Relaxed point defects in La3GaPd (Cmmm)

Each is one defect in a periodic cell, named by the atoms that it adds and removes. Nearby atoms may have rearranged, and its site needn't be the most stable one. Unless it was free, the lattice is the bulk crystal's, which may come from another functional.

One interstitial H atom (Ga4HLa12Pd4), relaxed in r2SCAN with the lattice free:
21
Lattice="5.6996 6.0089 4.5092 -5.3032 5.6581 -4.5268 -5.3037 5.6449 4.5101" pbc="T T T"
La -5.132 7.664 -2.064
La -2.176 2.893 -0.031
Ga -3.813 5.637 -0.005
Pd -5 10.042 0.047
Ga -0.795 11.538 -0.007
La -2.143 8.53 0.143
La -5.13 7.586 2.087
La -6.886 11.412 2.126
La -3.206 11.694 2.1
H -2.746 7.726 2.292
La -1.601 5.644 2.449
La 2.083 5.91 2.401
La 0.44 9.72 2.436
La -2.6 8.861 4.382
Pd 0.282 7.301 4.496
Pd -5.105 10.11 4.536
Ga -0.948 11.677 4.513
Pd -5.003 12.868 4.524
Ga -3.985 5.779 4.556
La -2.603 14.392 4.574
La 0.387 9.679 6.597
